Relaxed crystal structures

ThMg2 (Fd-3m), relaxed in PBE:
{"group": "Fd-3m", "origin": 2, "cell": {"a": 8.559}, "sites": [["Th", "8a", 0.125, 0.125, 0.125], ["Mg", "16d", 0.5, 0.5, 0.5]]}

NaPt2 (Fd-3m), relaxed in PBE:
{"group": "Fd-3m", "origin": 2, "cell": {"a": 7.579}, "sites": [["Na", "8a", 0.125, 0.125, 0.125], ["Pt", "16d", 0.5, 0.5, 0.5]]}

KPt2 (Fd-3m), relaxed in PBE:
{"group": "Fd-3m", "origin": 2, "cell": {"a": 7.827}, "sites": [["K", "8a", 0.125, 0.125, 0.125], ["Pt", "16d", 0.5, 0.5, 0.5]]}

CsPt2 (Fd-3m), relaxed in PBE:
{"group": "Fd-3m", "origin": 2, "cell": {"a": 8.135}, "sites": [["Cs", "8a", 0.125, 0.125, 0.125], ["Pt", "16d", 0.5, 0.5, 0.5]]}

RaPd2 (Fd-3m), relaxed in PBE:
{"group": "Fd-3m", "origin": 2, "cell": {"a": 8.214}, "sites": [["Ra", "8a", 0.125, 0.125, 0.125], ["Pd", "16d", 0.5, 0.5, 0.5]]}
